Relaxed structures from a DFT study of randomly placed Ti vacancies in Al3Ti (I4/mmm); D022 structure, 12.0 per 100 lattice sites, or 48% of the Ti sites

They can include metastable forms, forms that only their symmetry keeps from distorting, and reference structures, such as a clean host or a free molecule. Many lattices were held, and may come from another functional. Learned potentials proposed many of the starting structures, and made any amorphous part.

A periodic cell (144 Al and 25 Ti atoms), relaxed in PBEsol with the lattice free:
169
Lattice="-8.0487 7.0741 -8.4827 4.0446 10.6464 8.4905 11.9697 3.5335 -8.391" pbc="T T T"
Al 4.004 12.144 -14.683
Al 1.985 10.299 -14.331
Al 5.783 7.886 -13.008
Al 4.046 14.194 -12.693
Ti 1.981 12.329 -12.606
Ti 5.976 12.267 -12.606
Al 4.02 10.376 -12.548
Al -0.078 10.5 -12.543
Al 6.015 14.169 -10.758
Al 2.015 10.507 -10.589
Al 7.973 12.328 -10.559
Al 5.937 10.543 -10.497
Al -0.082 12.328 -10.492
Al 3.942 12.382 -10.526
Al 3.95 15.842 -10.475
Al 6.036 6.941 -10.366
Al 1.821 6.967 -10.356
Al -3.939 8.611 -10.434
Al 8.096 8.694 -10.422
Al -0.134 8.83 -10.362
Al 3.976 8.699 -10.31
Al 5.98 15.688 -8.608
Ti 7.706 17.834 -8.59
Al 1.911 12.456 -8.513
Al 9.802 12.451 -8.514
Al -1.994 8.845 -8.369
Al 10.009 8.841 -8.39
Ti -4.093 10.542 -8.43
Ti 4.016 10.645 -8.361
Al 6.187 12.543 -8.432
Al 10.052 4.937 -8.277
Ti -3.867 6.767 -8.318
Ti -0.03 6.954 -8.332
Ti 3.969 7.012 -8.297
Ti 7.986 6.993 -8.298
Al -5.981 8.481 -8.328
Al 1.903 8.941 -8.335
Al 6.092 8.949 -8.266
Al 5.999 5.078 -8.191
Al 4.027 12.787 -6.762
Al 8.066 19.459 -6.596
Al 5.881 17.633 -6.511
Al 12.003 8.831 -6.38
Al -0.044 8.941 -6.389
Al -5.992 10.533 -6.353
Al 8.098 12.387 -6.37
Al -0.268 12.51 -6.431
Al 4.055 15.695 -6.372
Al 3.82 5.181 -6.251
Al -1.979 6.886 -6.251
Al 1.933 7.022 -6.262
Al 10.061 6.956 -6.298
Al -4.042 8.694 -6.305
Al 8.07 8.833 -6.3
Al -2.173 10.63 -6.268
Al 10.143 10.684 -6.328
Al 1.97 10.852 -6.278
Al 1.76 14.251 -6.337
Al 6.313 14.309 -6.264
Al 9.953 14.343 -6.315
Al 2.261 17.575 -6.27
Al -3.829 4.91 -6.198
Al 0.055 5.091 -6.181
Al 8.061 5.173 -6.233
Al 5.958 6.989 -6.182
Al 3.931 8.908 -6.23
Al -5.833 6.753 -6.148
Al 5.905 10.798 -6.085
Al 5.877 3.543 -6.008
Al 8.25 16.579 -6.037
Al -0.206 14.512 -4.394
Al -4.05 10.665 -4.287
Al 8.053 10.684 -4.331
Al -0.061 10.765 -4.315
Ti -2.157 12.612 -4.327
Al 4.353 13.806 -4.267
Ti 1.951 5.149 -4.169
Al 3.932 7.139 -4.181
Al 7.914 7.085 -4.152
Al 0.007 7.15 -4.222
Ti 10.051 8.869 -4.24
Al 12.137 10.59 -4.244
Al 3.623 11.111 -4.221
Ti 10.093 12.481 -4.248
Al 8.103 14.301 -4.241
Al 11.789 14.603 -4.229
Ti 2.218 15.83 -4.197
Ti 5.969 15.949 -4.167
Al 7.044 18.434 -4.191
Al 0.171 3.076 -4.067
Al 3.876 3.268 -4.124
Ti -1.86 5.052 -4.13
Al -3.92 6.884 -4.139
Al 4.141 17.826 -4.137
Ti 1.989 19.304 -4.112
Al -0.028 17.431 -4.045
Al 12.209 17.281 -3.907
Al 2.062 13.522 -2.978
Al 5.896 10.87 -2.777
Al 13.925 14.569 -2.506
Al -2.261 14.553 -2.355
Al -2.039 10.713 -2.286
Al -4.065 12.559 -2.269
Al -1.868 7.048 -2.183
Al 1.943 7.138 -2.157
Al 9.873 7.127 -2.154
Al 5.945 7.26 -2.151
Al 10.26 10.696 -2.182
Al 5.887 3.524 -2.148
Al 0.055 5.151 -2.085
Al 3.902 5.322 -2.11
Al -0.019 9.001 -2.125
Al 8.036 9.118 -2.083
Al 3.865 9.219 -2.144
Al 13.91 10.811 -2.139
Al 1.749 11.01 -2.131
Al 8.17 12.261 -2.09
Al -0.362 12.718 -2.127
Al 12.027 12.674 -2.133
Al 6.142 13.975 -2.105
Al 9.836 14.247 -2.124
Al 7.883 16.012 -2.052
Al 2.054 3.357 -2.001
Al 3.99 15.614 -2.043
Al 2.095 17.485 -1.953
Al -1.889 3.268 -1.947
Al -1.755 17.235 -1.918
Al 0.197 1.352 -1.779
Al 0.396 15.414 -1.806
Al 11.939 15.702 -1.543
Al 4.016 12.435 -1.419
Al 5.916 9.282 -0.172
Ti 0.036 7.185 -0.082
Ti 3.954 7.31 -0.111
Al 10.021 8.954 -0.063
Al 1.952 9.225 -0.084
Ti -0.21 10.862 -0.072
Al -2.375 12.471 -0.089
Al 1.592 12.932 -0.113
Al 2.014 5.335 0.001
Al 5.978 5.299 -0.036
Ti 7.887 7.237 -0.041
Ti 12.134 10.67 -0.014
Al 6.386 11.916 0.001
Al 10.052 12.37 0.049
Al 13.924 12.821 0.04
Ti 0.11 3.343 0.072
Ti 8.01 14.049 0.065
Al 5.908 15.661 0.136
Al -1.694 15.323 0.28
Al 2.24 15.527 0.266
Al 4.027 12.133 1.282
Al 8.016 9.224 1.818
Al -0.424 12.958 1.839
Al 3.813 9.276 1.95
Al 4.01 5.462 2.032
Al 1.977 7.284 2.006
Al 5.9 7.436 2.002
Al -0.026 9.042 2.034
Al 1.682 11.048 2.059
Al 11.933 12.5 2.066
Al 8.242 12.16 2.156
Al 6.067 13.778 2.201
Al 2.226 13.705 2.526
Al 5.975 10.757 2.63
Al 3.884 7.36 4.087
Ti 1.87 9.119 4.105
Al 3.821 11.027 4.061
Al 3.786 9.222 6.297

A periodic cell (144 Al and 25 Ti atoms), relaxed in PBEsol with the lattice free:
169
Lattice="13.5659 -1.9281 -4.1032 -1.9335 5.7521 -12.2817 5.809 13.4536 4.1066" pbc="T T T"
Al 7.765 5.77 -14.485
Al 9.719 3.864 -14.319
Al 11.657 5.798 -14.272
Al 9.671 7.643 -14.247
Al 13.565 7.697 -14.087
Al 11.635 3.828 -12.256
Al 7.772 3.979 -12.345
Al 7.779 7.501 -12.292
Al 3.842 7.697 -12.261
Al 11.536 7.782 -12.265
Al 15.471 11.445 -12.272
Ti -1.88 5.764 -12.227
Ti 1.86 5.788 -12.23
Ti 5.834 9.58 -12.224
Al 11.505 11.487 -12.216
Al 7.776 11.586 -12.236
Ti 13.586 13.417 -12.243
Al 15.473 15.421 -12.237
Al 5.83 7.613 -10.355
Al 7.829 9.557 -10.358
Al 11.609 1.879 -10.313
Al 5.846 3.812 -10.286
Al 9.647 3.829 -10.307
Al 11.61 5.749 -10.342
Al 1.927 7.738 -10.264
Al 13.553 7.699 -10.311
Al 13.575 11.462 -10.347
Al 7.757 13.483 -10.254
Al 9.652 15.422 -10.263
Al 1.969 3.821 -10.208
Al 3.864 5.725 -10.243
Al -0.011 5.757 -10.194
Al 7.767 5.777 -10.159
Al 9.709 7.661 -10.232
Al 3.929 9.591 -10.189
Al 1.965 11.516 -10.214
Al 5.822 11.545 -10.221
Al 11.628 13.442 -10.241
Al 15.497 13.444 -10.218
Al 3.821 13.452 -10.184
Al 13.56 15.341 -10.216
Al 17.409 15.37 -10.191
Al 11.611 17.373 -10.171
Al 11.598 9.659 -10.133
Al 9.649 11.568 -10.135
Al 13.481 5.679 -8.269
Ti 11.649 15.408 -8.28
Al 13.528 1.917 -8.226
Al 9.742 1.98 -8.177
Ti 3.94 3.82 -8.223
Ti 7.753 3.838 -8.211
Al 9.791 5.685 -8.233
Al 1.965 5.792 -8.201
Al 5.816 5.892 -8.239
Ti 11.68 7.687 -8.233
Al 2.037 9.543 -8.212
Al 5.893 9.516 -8.211
Al 9.586 9.593 -8.189
Al 13.609 9.721 -8.243
Ti 3.927 11.558 -8.2
Al 13.532 13.337 -8.218
Al 17.371 13.343 -8.19
Al 5.961 13.46 -8.157
Al 9.643 13.507 -8.224
Ti 15.445 15.366 -8.197
Al 9.643 17.306 -8.225
Ti 3.879 15.338 -8.112
Al 5.865 17.209 -8.129
Al 3.942 1.91 -6.168
Al 11.627 1.935 -6.181
Al 1.97 3.83 -6.209
Al -0.018 5.725 -6.201
Al 3.905 5.705 -6.176
Al 15.486 5.738 -6.151
Al 9.715 7.63 -6.216
Al 1.94 7.665 -6.181
Al 13.582 7.664 -6.166
Al 3.898 9.611 -6.177
Al 7.775 9.565 -6.162
Al 11.684 9.603 -6.242
Al 15.492 9.552 -6.192
Al 1.979 11.498 -6.152
Al 5.822 11.502 -6.168
Al 9.705 11.526 -6.21
Al 3.886 13.438 -6.169
Al 11.64 13.469 -6.189
Al 9.737 15.371 -6.165
Al 13.557 15.366 -6.178
Al 9.7 -0.001 -6.091
Al 13.549 -0.002 -6.101
Al 7.73 1.899 -6.12
Al 5.845 3.84 -6.134
Al 13.588 3.833 -6.1
Al 9.694 3.86 -6.121
Al 7.754 5.701 -6.147
Al 11.655 5.792 -6.098
Al 5.826 7.644 -6.126
Al 13.568 11.526 -6.094
Al 17.421 11.517 -6.127
Al 7.745 13.467 -6.078
Al 15.474 13.476 -6.144
Al 5.811 15.361 -6.084
Ti 1.917 5.759 -4.151
Ti 1.91 9.578 -4.172
Al 11.688 0.082 -4.057
Al 11.625 3.691 -4.073
Al 3.819 3.781 -4.083
Al 7.819 3.784 -4.059
Ti 5.826 5.766 -4.076
Ti 9.728 5.756 -4.072
Al 3.853 7.66 -4.125
Al 7.852 7.73 -4.106
Al 15.494 7.669 -4.073
Al 11.593 7.758 -4.06
Ti 5.814 9.545 -4.147
Ti 13.583 9.627 -4.061
Al 11.518 11.417 -4.084
Al 7.775 11.486 -4.13
Al 15.512 11.521 -4.067
Al 3.882 11.593 -4.129
Ti 17.419 13.426 -4.098
Ti 9.708 13.454 -4.117
Al 7.699 15.391 -4.093
Al 11.664 15.351 -4.103
Al 7.705 -0.041 -4.035
Ti 5.799 1.937 -4.042
Ti 13.566 5.724 -4.038
Ti 13.554 13.399 -4.05
Al 5.744 0.014 -2.05
Al 1.91 3.816 -2.138
Al 13.536 3.827 -2.056
Al 5.762 7.655 -2.055
Al 3.857 9.577 -2.07
Al 5.792 11.467 -2.072
Al 7.764 13.422 -2.109
Al 5.811 15.361 -2.072
Al 3.865 1.928 -1.985
Al 7.724 1.911 -1.998
Al 5.842 3.861 -2.038
Al 3.837 5.762 -2.033
Al 7.756 5.752 -2.022
Al 11.635 5.793 -2.035
Al 15.502 5.78 -2.015
Al 9.68 7.701 -2.021
Al 13.597 7.685 -1.994
Al 7.724 9.593 -2.033
Al 11.629 9.606 -1.973
Al 15.517 9.586 -2.007
Al 9.673 11.531 -2.002
Al 13.564 11.522 -2.015
Al 17.493 11.531 -2.02
Al 11.634 13.455 -2
Al 9.703 3.875 -1.933
Al 1.885 2.129 0.037
Al 5.815 5.76 0.021
Ti 3.84 7.657 0.022
Al 5.835 9.531 -0.007
Al 9.698 9.588 -0.002
Al 13.585 9.659 0.044
Ti 3.875 11.539 -0.021
Ti 7.698 11.523 -0.019
Al 5.874 13.52 -0.025
Al 9.629 13.488 0.014
Al 1.955 5.581 0.07
Al 9.632 11.539 2.031
Al 3.885 9.616 2.078
Al 7.696 9.621 2.054
Al 5.787 11.525 2.072
Al 7.723 13.411 2.119

A periodic cell (144 Al and 25 Ti atoms), relaxed in PBEsol with the lattice free:
169
Lattice="-1.9411 -13.4932 -4.0556 13.5534 -1.9149 -4.0797 5.8018 -5.805 12.244" pbc="T T T"
Al 9.731 -15.433 -6.162
Al 7.75 -13.51 -6.16
Al 11.624 -13.501 -6.176
Al 9.692 -11.552 -6.145
Al 11.647 -9.606 -6.142
Al 7.738 -7.688 -4.164
Al 7.738 -15.433 -4.116
Al 11.686 -15.392 -4.113
Ti 5.835 -13.514 -4.136
Ti 9.632 -13.474 -4.131
Al 11.698 -11.671 -4.109
Al 3.845 -11.564 -4.083
Al 7.686 -11.496 -4.124
Ti 9.727 -9.684 -4.115
Ti 13.547 -9.649 -4.069
Al 11.614 -7.625 -4.076
Al 11.666 -3.934 -4.136
Al 0.059 -13.477 -2.133
Al 1.957 -7.711 -2.083
Al 5.817 -7.735 -2.084
Al 9.645 -7.744 -2.127
Al 13.515 -7.712 -2.091
Al 3.848 -5.807 -2.068
Al 7.75 -5.797 -2.092
Al 5.815 -3.864 -2.077
Al 9.694 -3.861 -2.133
Al 13.559 -3.862 -2.053
Al 7.711 -1.972 -2.115
Al 11.568 -17.318 -2.045
Al 5.815 -15.425 -2.021
Al 9.651 -15.408 -2.038
Al 13.527 -15.389 -1.982
Al 3.932 -13.492 -2.013
Al 7.737 -13.49 -2.018
Al 11.557 -13.486 -2.013
Al 1.964 -11.582 -2.04
Al 5.82 -11.597 -2.044
Al 9.646 -11.583 -2.024
Al 13.526 -11.523 -1.962
Al 0.019 -9.661 -2.032
Al 3.873 -9.652 -2.047
Al 7.783 -9.668 -2.034
Al 11.595 -9.707 -2.04
Al 11.611 -5.803 -2.045
Al 9.736 -5.862 -0.065
Al 13.587 -5.845 -0.051
Ti 7.76 -3.876 -0.066
Ti 11.588 -3.85 -0.064
Al 1.804 -13.483 0.015
Ti 3.877 -11.575 0.045
Al 1.894 -9.693 -0.012
Al 5.802 -9.643 0.014
Ti 3.871 -7.715 0.005
Ti 7.731 -7.722 -0.024
Al 1.878 -5.754 0.016
Al 5.816 -5.795 -0.025
Ti 3.888 -3.896 0.025
Al 1.959 -1.968 0.03
Al 5.755 -1.886 -0.019
Ti 15.395 -19.264 0.071
Al 9.662 -17.32 0.061
Al 13.569 -17.244 0.053
Ti 3.876 -15.39 0.09
Ti 7.716 -15.426 0.125
Ti 11.575 -15.387 0.075
Al 13.599 -13.552 0.073
Al 5.811 -13.486 0.096
Al 9.656 -13.485 0.089
Ti 7.745 -11.555 0.127
Ti 11.619 -11.598 0.094
Ti 15.417 -11.531 0.076
Al 9.753 -9.574 0.063
Al 13.486 -9.522 0.083
Al 15.457 -9.574 2.03
Al 11.6 -5.714 2.041
Al 1.918 -3.862 2.03
Al 9.657 -3.844 2.038
Al 13.52 -19.282 2.083
Al 11.606 -17.331 2.117
Al 15.445 -17.322 2.069
Al 1.909 -15.407 2.076
Al 3.811 -13.471 2.091
Al 15.474 -13.442 2.144
Al 1.912 -11.548 2.078
Al 5.78 -11.533 2.138
Al 9.686 -11.535 2.146
Al 13.526 -11.524 2.134
Al 3.829 -9.617 2.106
Al 7.745 -9.614 2.076
Al 11.604 -9.616 2.124
Al 1.92 -7.74 2.068
Al 5.81 -7.677 2.099
Al 9.65 -7.658 2.094
Al 13.514 -7.688 2.125
Al 3.898 -5.786 2.074
Al 7.736 -5.759 2.05
Al 15.432 -5.758 2.088
Al 5.823 -3.857 2.062
Al 3.911 -1.956 2.089
Al 7.727 -17.351 2.15
Al 5.782 -15.415 2.221
Al 9.671 -15.42 2.153
Al 13.513 -15.414 2.188
Al 7.718 -13.492 2.167
Al 11.622 -13.489 2.165
Al 11.618 -19.308 4.108
Al 15.478 -19.275 4.083
Al 15.497 -15.453 4.078
Al 3.813 -11.611 4.121
Al 7.713 -11.545 4.127
Al 11.607 -11.502 4.135
Al 15.503 -11.544 4.134
Al 7.741 -7.756 4.098
Al 15.471 -7.809 4.101
Al 3.832 -7.676 4.141
Al 11.594 -7.714 4.074
Ti 9.651 -5.723 4.108
Ti 13.55 -5.727 4.101
Al 3.791 -3.86 4.115
Al 11.612 -15.49 4.175
Al 3.771 -15.359 4.159
Al 7.818 -15.412 4.152
Ti 5.814 -5.762 4.156
Al 7.719 -3.833 4.161
Al 5.802 -15.474 5.99
Al 9.677 -19.342 6.11
Al 3.862 -17.356 6.132
Al 11.608 -17.375 6.126
Al 9.696 -15.442 6.134
Al 13.565 -15.435 6.065
Al 7.739 -13.554 6.144
Al 11.64 -13.491 6.058
Al 15.531 -13.52 6.084
Al 5.801 -11.589 6.094
Al 9.68 -11.607 6.086
Al 13.588 -11.57 6.075
Al 17.468 -11.561 6.059
Al 7.758 -9.657 6.115
Al 11.611 -9.668 6.109
Al 3.854 -9.638 6.12
Al 5.823 -7.73 6.103
Al 9.668 -7.656 6.108
Al 13.527 -7.702 6.106
Al 11.595 -5.806 6.145
Al 7.746 -17.357 6.173
Al 3.847 -13.554 6.204
Al 15.494 -9.648 6.153
Al 17.419 -7.715 6.155
Al 3.856 -5.76 6.175
Al 7.728 -5.81 6.175
Al 5.748 -3.835 6.187
Al 5.827 -17.261 8.149
Al 5.833 -13.649 8.111
Al 9.754 -13.533 8.112
Ti 3.944 -11.596 8.122
Ti 7.708 -11.565 8.095
Al 9.739 -9.753 8.121
Al 13.558 -9.687 8.095
Al 5.752 -9.586 8.129
Ti 11.568 -7.751 8.119
Ti 7.791 -7.783 8.156
Al 5.801 -5.8 8.194
Al 9.671 -5.737 8.213
Al 5.83 -11.67 10.163
Al 7.787 -9.695 10.173
Al 5.876 -7.756 10.211
Al 9.674 -7.831 10.168
Al 7.772 -5.844 10.221
Ti 5.852 -5.811 12.191
